Relaxed structures from a DFT study of Ta(HN(CH3)2)(NH2) adsorbed on N-terminated ε-TaN(10-11)

They can include metastable forms and reference structures, such as a clean host or a free molecule. Learned potentials proposed many of the starting structures, and made any amorphous part.

A slab (C2H9N50Ta49), relaxed in rev-vdW-DF2 with the first 56 atoms held:
110
Lattice="10.7408 0 0 0 10.4199 0 0 0 27.5" pbc="T T F"
N 3.712 1.023 6
N 9.083 3.628 6
N 3.712 6.233 6
N 9.083 8.838 6
Ta 5.541 0 6.553
Ta 0.17 2.605 6.553
Ta 5.541 5.21 6.553
Ta 0.17 7.815 6.553
Ta 2.224 0 6.961
N 7.594 0.559 6.961
Ta 7.594 2.605 6.961
N 2.224 3.164 6.961
Ta 2.224 5.21 6.961
N 7.594 5.769 6.961
Ta 7.594 7.815 6.961
N 2.224 8.374 6.961
Ta 9.648 0 7.369
Ta 4.277 2.605 7.369
Ta 9.648 5.21 7.369
Ta 4.277 7.815 7.369
N 0.735 1.023 7.922
N 6.106 3.628 7.922
N 0.735 6.233 7.922
N 6.106 8.838 7.922
N 5.292 1.023 8.447
N 10.662 3.628 8.447
N 5.292 6.233 8.447
N 10.662 8.838 8.447
Ta 7.12 0 9
Ta 1.75 2.605 9
Ta 7.12 5.21 9
Ta 1.75 7.815 9
Ta 3.803 0 9.408
N 9.174 0.559 9.408
Ta 9.174 2.605 9.408
N 3.803 3.164 9.408
Ta 3.803 5.21 9.408
N 9.174 5.769 9.408
Ta 9.174 7.815 9.408
N 3.803 8.374 9.408
Ta 0.486 0 9.816
Ta 5.857 2.605 9.816
Ta 0.486 5.21 9.816
Ta 5.857 7.815 9.816
N 2.315 1.023 10.369
N 7.685 3.628 10.369
N 2.315 6.233 10.369
N 7.685 8.838 10.369
N 6.872 1.023 10.894
N 1.501 3.628 10.894
N 6.872 6.233 10.894
N 1.501 8.838 10.894
Ta 8.7 0 11.447
Ta 3.33 2.605 11.447
Ta 8.7 5.21 11.447
Ta 3.33 7.815 11.447
N 0.022 0.564 11.84
N 5.378 8.361 11.848
Ta 5.385 10.404 11.85
Ta 0.018 2.598 11.856
N 5.381 3.147 11.86
Ta 5.396 5.186 11.85
N 0.014 5.772 11.861
Ta 0.022 7.813 11.867
Ta 7.436 2.612 12.266
Ta 2.072 5.21 12.27
Ta 7.428 7.806 12.263
Ta 2.076 10.41 12.273
N 3.902 1.012 12.802
N 9.272 3.632 12.805
N 3.914 6.219 12.789
N 9.25 8.837 12.785
N 8.4 1.013 13.333
N 3.037 3.602 13.335
N 8.419 6.221 13.343
N 3.057 8.794 13.342
Ta 10.269 0.031 13.88
Ta 4.984 2.589 13.94
Ta 10.342 5.244 13.944
Ta 4.98 7.799 13.922
N 1.618 0.592 14.293
Ta 1.491 2.634 14.298
N 7.004 3.189 14.323
Ta 6.874 5.201 14.274
N 1.654 5.8 14.34
Ta 1.536 7.812 14.312
N 6.992 8.364 14.345
Ta 6.866 10.391 14.262
Ta 9.097 2.645 14.604
Ta 3.727 5.23 14.596
Ta 9.068 7.871 14.587
Ta 3.699 10.368 14.681
N 5.418 0.961 15.138
N 0.002 3.622 15.169
N 5.379 6.17 15.171
N 10.708 8.866 15.327
Ta 1.155 10.204 16.149
N 3.135 0.239 16.843
H 3.459 1.191 17.051
H 3.7 10.003 17.39
H 0.14 7.671 17.935
H 9.151 9.521 17.852
N 0.463 9.725 18.305
H 9.632 0.725 18.384
H 1.799 8.079 18.435
C 0.737 8.298 18.611
C 9.784 10.072 18.56
H 1.049 10.301 18.922
H 9.492 9.813 19.592
H 0.477 8.059 19.656

A slab (C2H9N50Ta49), relaxed in rev-vdW-DF2 with the first 56 atoms held:
110
Lattice="10.7408 0 0 0 10.4199 0 0 0 27.5" pbc="T T F"
N 3.712 1.023 6
N 9.083 3.628 6
N 3.712 6.233 6
N 9.083 8.838 6
Ta 5.541 0 6.553
Ta 0.17 2.605 6.553
Ta 5.541 5.21 6.553
Ta 0.17 7.815 6.553
Ta 2.224 0 6.961
N 7.594 0.559 6.961
Ta 7.594 2.605 6.961
N 2.224 3.164 6.961
Ta 2.224 5.21 6.961
N 7.594 5.769 6.961
Ta 7.594 7.815 6.961
N 2.224 8.374 6.961
Ta 9.648 0 7.369
Ta 4.277 2.605 7.369
Ta 9.648 5.21 7.369
Ta 4.277 7.815 7.369
N 0.735 1.023 7.922
N 6.106 3.628 7.922
N 0.735 6.233 7.922
N 6.106 8.838 7.922
N 5.292 1.023 8.447
N 10.662 3.628 8.447
N 5.292 6.233 8.447
N 10.662 8.838 8.447
Ta 7.12 0 9
Ta 1.75 2.605 9
Ta 7.12 5.21 9
Ta 1.75 7.815 9
Ta 3.803 0 9.408
N 9.174 0.559 9.408
Ta 9.174 2.605 9.408
N 3.803 3.164 9.408
Ta 3.803 5.21 9.408
N 9.174 5.769 9.408
Ta 9.174 7.815 9.408
N 3.803 8.374 9.408
Ta 0.486 0 9.816
Ta 5.857 2.605 9.816
Ta 0.486 5.21 9.816
Ta 5.857 7.815 9.816
N 2.315 1.023 10.369
N 7.685 3.628 10.369
N 2.315 6.233 10.369
N 7.685 8.838 10.369
N 6.872 1.023 10.894
N 1.501 3.628 10.894
N 6.872 6.233 10.894
N 1.501 8.838 10.894
Ta 8.7 0 11.447
Ta 3.33 2.605 11.447
Ta 8.7 5.21 11.447
Ta 3.33 7.815 11.447
N 5.392 3.179 11.835
N 0.014 0.549 11.855
Ta 0.015 2.593 11.854
Ta 5.386 5.213 11.856
N 0.008 5.752 11.864
Ta 0.026 7.789 11.85
N 5.383 8.375 11.855
Ta 5.392 10.416 11.862
Ta 7.449 2.596 12.25
Ta 2.057 5.213 12.27
Ta 7.44 7.808 12.271
Ta 2.068 10.415 12.272
N 3.896 1.033 12.789
N 9.268 3.625 12.789
N 3.895 6.238 12.807
N 9.284 8.819 12.789
N 8.444 0.971 13.334
N 3.028 3.622 13.334
N 8.392 6.192 13.343
N 3.055 8.829 13.353
Ta 4.914 2.668 13.878
Ta 10.33 5.185 13.948
Ta 4.976 7.85 13.94
Ta 10.368 10.393 13.924
N 6.977 3.171 14.205
N 1.652 0.572 14.34
Ta 1.49 2.584 14.284
N 1.618 5.79 14.325
Ta 1.509 7.8 14.27
N 7.021 8.403 14.331
Ta 6.903 10.411 14.284
Ta 6.902 5.243 14.414
Ta 3.77 0.086 14.593
Ta 3.716 5.258 14.604
Ta 9.098 7.826 14.594
Ta 9.064 2.545 14.656
N 10.737 3.539 15.169
N 5.326 6.259 15.185
N 0.014 8.769 15.167
N 5.421 1.087 15.321
Ta 6.64 2.588 16.117
N 6.904 4.556 16.758
H 7.807 4.902 17.096
H 6.156 5.168 17.1
H 6.784 0.339 17.548
N 6.794 1.27 17.987
H 8.896 1.203 18.098
H 4.692 1.239 18.21
C 5.584 1.407 18.828
C 8.046 1.405 18.762
H 8.127 2.434 19.138
H 5.546 2.425 19.241
H 8.06 0.707 19.617
H 5.592 0.686 19.663

A slab (C2H9N50Ta49), relaxed in rev-vdW-DF2 with the first 56 atoms held:
110
Lattice="10.7408 0 0 0 10.4199 0 0 0 27.5" pbc="T T F"
N 3.712 1.023 6
N 9.083 3.628 6
N 3.712 6.233 6
N 9.083 8.838 6
Ta 5.541 0 6.553
Ta 0.17 2.605 6.553
Ta 5.541 5.21 6.553
Ta 0.17 7.815 6.553
Ta 2.224 0 6.961
N 7.594 0.559 6.961
Ta 7.594 2.605 6.961
N 2.224 3.164 6.961
Ta 2.224 5.21 6.961
N 7.594 5.769 6.961
Ta 7.594 7.815 6.961
N 2.224 8.374 6.961
Ta 9.648 0 7.369
Ta 4.277 2.605 7.369
Ta 9.648 5.21 7.369
Ta 4.277 7.815 7.369
N 0.735 1.023 7.922
N 6.106 3.628 7.922
N 0.735 6.233 7.922
N 6.106 8.838 7.922
N 5.292 1.023 8.447
N 10.662 3.628 8.447
N 5.292 6.233 8.447
N 10.662 8.838 8.447
Ta 7.12 0 9
Ta 1.75 2.605 9
Ta 7.12 5.21 9
Ta 1.75 7.815 9
Ta 3.803 0 9.408
N 9.174 0.559 9.408
Ta 9.174 2.605 9.408
N 3.803 3.164 9.408
Ta 3.803 5.21 9.408
N 9.174 5.769 9.408
Ta 9.174 7.815 9.408
N 3.803 8.374 9.408
Ta 0.486 0 9.816
Ta 5.857 2.605 9.816
Ta 0.486 5.21 9.816
Ta 5.857 7.815 9.816
N 2.315 1.023 10.369
N 7.685 3.628 10.369
N 2.315 6.233 10.369
N 7.685 8.838 10.369
N 6.872 1.023 10.894
N 1.501 3.628 10.894
N 6.872 6.233 10.894
N 1.501 8.838 10.894
Ta 8.7 0 11.447
Ta 3.33 2.605 11.447
Ta 8.7 5.21 11.447
Ta 3.33 7.815 11.447
N 0.023 0.565 11.836
N 5.378 8.361 11.849
Ta 5.385 10.405 11.85
Ta 0.017 2.599 11.857
N 5.381 3.146 11.86
Ta 5.397 5.185 11.85
N 0.015 5.772 11.862
Ta 0.023 7.812 11.868
Ta 7.435 2.612 12.265
Ta 2.072 5.21 12.272
Ta 7.429 7.806 12.264
Ta 2.078 10.406 12.271
N 3.901 1.013 12.802
N 9.271 3.634 12.805
N 3.915 6.219 12.789
N 9.249 8.836 12.782
N 8.399 1.013 13.332
N 3.036 3.6 13.339
N 8.422 6.223 13.346
N 3.057 8.79 13.344
Ta 10.262 0.03 13.868
Ta 4.985 2.587 13.94
Ta 10.343 5.243 13.945
Ta 4.982 7.799 13.922
N 1.617 0.579 14.287
Ta 1.489 2.629 14.302
N 7.003 3.189 14.322
Ta 6.877 5.201 14.273
N 1.654 5.799 14.343
Ta 1.536 7.812 14.319
N 6.995 8.366 14.347
Ta 6.866 10.393 14.264
Ta 9.096 2.643 14.603
Ta 3.727 5.231 14.597
Ta 9.075 7.881 14.59
Ta 3.7 10.363 14.683
N 5.42 0.964 15.14
N 0.001 3.62 15.174
N 5.381 6.168 15.17
N 10.721 8.885 15.33
Ta 1.133 10.265 16.136
N 3.151 0.188 16.832
H 3.526 1.096 17.133
H 3.651 9.868 17.333
H 9.067 0.021 17.717
H 10.487 2.143 17.921
N 0.356 0.149 18.285
H 9.778 8.908 18.289
C 9.74 9.992 18.462
C 0.377 1.595 18.634
H 1.401 1.979 18.55
H 0.999 10.084 18.923
H 9.356 10.193 19.476
H 0.002 1.753 19.659

A slab (C2H9N50Ta49), relaxed in rev-vdW-DF2 with the first 56 atoms held:
110
Lattice="10.7408 0 0 0 10.4199 0 0 0 27.5" pbc="T T F"
N 3.712 1.023 6
N 9.083 3.628 6
N 3.712 6.233 6
N 9.083 8.838 6
Ta 5.541 0 6.553
Ta 0.17 2.605 6.553
Ta 5.541 5.21 6.553
Ta 0.17 7.815 6.553
Ta 2.224 0 6.961
N 7.594 0.559 6.961
Ta 7.594 2.605 6.961
N 2.224 3.164 6.961
Ta 2.224 5.21 6.961
N 7.594 5.769 6.961
Ta 7.594 7.815 6.961
N 2.224 8.374 6.961
Ta 9.648 0 7.369
Ta 4.277 2.605 7.369
Ta 9.648 5.21 7.369
Ta 4.277 7.815 7.369
N 0.735 1.023 7.922
N 6.106 3.628 7.922
N 0.735 6.233 7.922
N 6.106 8.838 7.922
N 5.292 1.023 8.447
N 10.662 3.628 8.447
N 5.292 6.233 8.447
N 10.662 8.838 8.447
Ta 7.12 0 9
Ta 1.75 2.605 9
Ta 7.12 5.21 9
Ta 1.75 7.815 9
Ta 3.803 0 9.408
N 9.174 0.559 9.408
Ta 9.174 2.605 9.408
N 3.803 3.164 9.408
Ta 3.803 5.21 9.408
N 9.174 5.769 9.408
Ta 9.174 7.815 9.408
N 3.803 8.374 9.408
Ta 0.486 0 9.816
Ta 5.857 2.605 9.816
Ta 0.486 5.21 9.816
Ta 5.857 7.815 9.816
N 2.315 1.023 10.369
N 7.685 3.628 10.369
N 2.315 6.233 10.369
N 7.685 8.838 10.369
N 6.872 1.023 10.894
N 1.501 3.628 10.894
N 6.872 6.233 10.894
N 1.501 8.838 10.894
Ta 8.7 0 11.447
Ta 3.33 2.605 11.447
Ta 8.7 5.21 11.447
Ta 3.33 7.815 11.447
N 5.392 8.389 11.835
Ta 5.386 0.003 11.856
N 0.008 0.542 11.864
Ta 0.027 2.579 11.85
N 5.383 3.165 11.855
Ta 5.392 5.206 11.862
N 0.015 5.759 11.855
Ta 0.016 7.803 11.854
Ta 2.057 0.003 12.27
Ta 7.44 2.598 12.271
Ta 2.068 5.205 12.272
Ta 7.449 7.806 12.25
N 3.895 1.028 12.807
N 9.284 3.609 12.789
N 3.896 6.243 12.789
N 9.268 8.835 12.788
N 8.392 0.982 13.343
N 8.444 6.181 13.333
N 3.028 8.832 13.334
N 3.055 3.62 13.353
Ta 4.976 2.64 13.94
Ta 10.368 5.183 13.924
Ta 4.914 7.877 13.878
Ta 10.33 10.395 13.948
N 6.977 8.382 14.205
N 1.618 0.58 14.325
Ta 1.509 2.591 14.27
N 7.021 3.193 14.331
Ta 6.903 5.201 14.284
N 1.652 5.781 14.34
Ta 1.49 7.794 14.284
Ta 6.902 0.033 14.414
Ta 3.716 0.048 14.604
Ta 9.098 2.616 14.594
Ta 3.771 5.296 14.593
Ta 9.065 7.754 14.655
N 5.326 1.049 15.185
N 0.014 3.559 15.167
N 10.738 8.749 15.169
N 5.423 6.297 15.322
Ta 6.642 7.798 16.117
N 6.904 9.765 16.757
H 7.807 10.113 17.095
H 6.156 10.376 17.101
H 6.87 5.55 17.535
N 6.836 6.477 17.982
H 8.938 6.503 18.098
H 4.738 6.342 18.202
C 5.62 6.553 18.822
C 8.079 6.661 18.762
H 8.113 7.688 19.149
H 5.53 7.567 19.237
H 8.123 5.955 19.609
H 5.662 5.832 19.656

A slab (C2H9N50Ta49), relaxed in rev-vdW-DF2 with the first 56 atoms held:
110
Lattice="10.7408 0 0 0 10.4199 0 0 0 27.5" pbc="T T F"
N 3.712 1.023 6
N 9.083 3.628 6
N 3.712 6.233 6
N 9.083 8.838 6
Ta 5.541 0 6.553
Ta 0.17 2.605 6.553
Ta 5.541 5.21 6.553
Ta 0.17 7.815 6.553
Ta 2.224 0 6.961
N 7.594 0.559 6.961
Ta 7.594 2.605 6.961
N 2.224 3.164 6.961
Ta 2.224 5.21 6.961
N 7.594 5.769 6.961
Ta 7.594 7.815 6.961
N 2.224 8.374 6.961
Ta 9.648 0 7.369
Ta 4.277 2.605 7.369
Ta 9.648 5.21 7.369
Ta 4.277 7.815 7.369
N 0.735 1.023 7.922
N 6.106 3.628 7.922
N 0.735 6.233 7.922
N 6.106 8.838 7.922
N 5.292 1.023 8.447
N 10.662 3.628 8.447
N 5.292 6.233 8.447
N 10.662 8.838 8.447
Ta 7.12 0 9
Ta 1.75 2.605 9
Ta 7.12 5.21 9
Ta 1.75 7.815 9
Ta 3.803 0 9.408
N 9.174 0.559 9.408
Ta 9.174 2.605 9.408
N 3.803 3.164 9.408
Ta 3.803 5.21 9.408
N 9.174 5.769 9.408
Ta 9.174 7.815 9.408
N 3.803 8.374 9.408
Ta 0.486 0 9.816
Ta 5.857 2.605 9.816
Ta 0.486 5.21 9.816
Ta 5.857 7.815 9.816
N 2.315 1.023 10.369
N 7.685 3.628 10.369
N 2.315 6.233 10.369
N 7.685 8.838 10.369
N 6.872 1.023 10.894
N 1.501 3.628 10.894
N 6.872 6.233 10.894
N 1.501 8.838 10.894
Ta 8.7 0 11.447
Ta 3.33 2.605 11.447
Ta 8.7 5.21 11.447
Ta 3.33 7.815 11.447
N 0.009 0.547 11.848
Ta 0.015 2.59 11.85
N 5.393 3.17 11.835
Ta 0.026 7.79 11.85
Ta 5.388 5.205 11.858
N 0.011 5.751 11.86
N 5.386 8.377 11.861
Ta 5.393 10.418 11.867
Ta 7.447 2.591 12.269
Ta 2.065 5.217 12.266
Ta 7.443 7.816 12.272
Ta 2.058 10.41 12.263
N 3.877 1.021 12.783
N 9.273 3.616 12.803
N 3.901 6.239 12.805
N 9.285 8.824 12.789
N 8.429 0.976 13.343
N 3.029 3.619 13.333
N 8.405 6.205 13.34
N 3.051 8.827 13.347
Ta 4.891 2.634 13.866
Ta 10.355 5.193 13.942
Ta 4.973 7.849 13.945
Ta 10.354 10.406 13.922
Ta 6.901 0.004 14.317
N 1.623 0.551 14.345
Ta 1.497 2.578 14.27
N 6.99 3.179 14.28
Ta 6.86 5.231 14.302
N 1.633 5.794 14.323
Ta 1.505 7.806 14.272
N 7.026 8.41 14.341
Ta 3.699 0.067 14.591
Ta 3.728 5.248 14.605
Ta 9.098 7.837 14.597
Ta 9.076 2.55 14.68
N 0.048 3.569 15.143
N 5.373 6.227 15.171
N 0.01 8.774 15.17
N 5.346 1.071 15.325
Ta 6.501 2.459 16.13
N 8.486 2.816 16.844
H 8.847 3.738 17.117
H 8.996 2.097 17.366
H 4.326 2.594 17.572
N 5.245 2.535 18.046
H 5.073 0.437 18.235
H 5.322 4.641 18.178
C 5.425 3.77 18.84
C 5.281 1.308 18.872
H 6.282 1.198 19.311
H 6.433 3.772 19.276
H 4.538 1.352 19.687
H 4.681 3.832 19.652
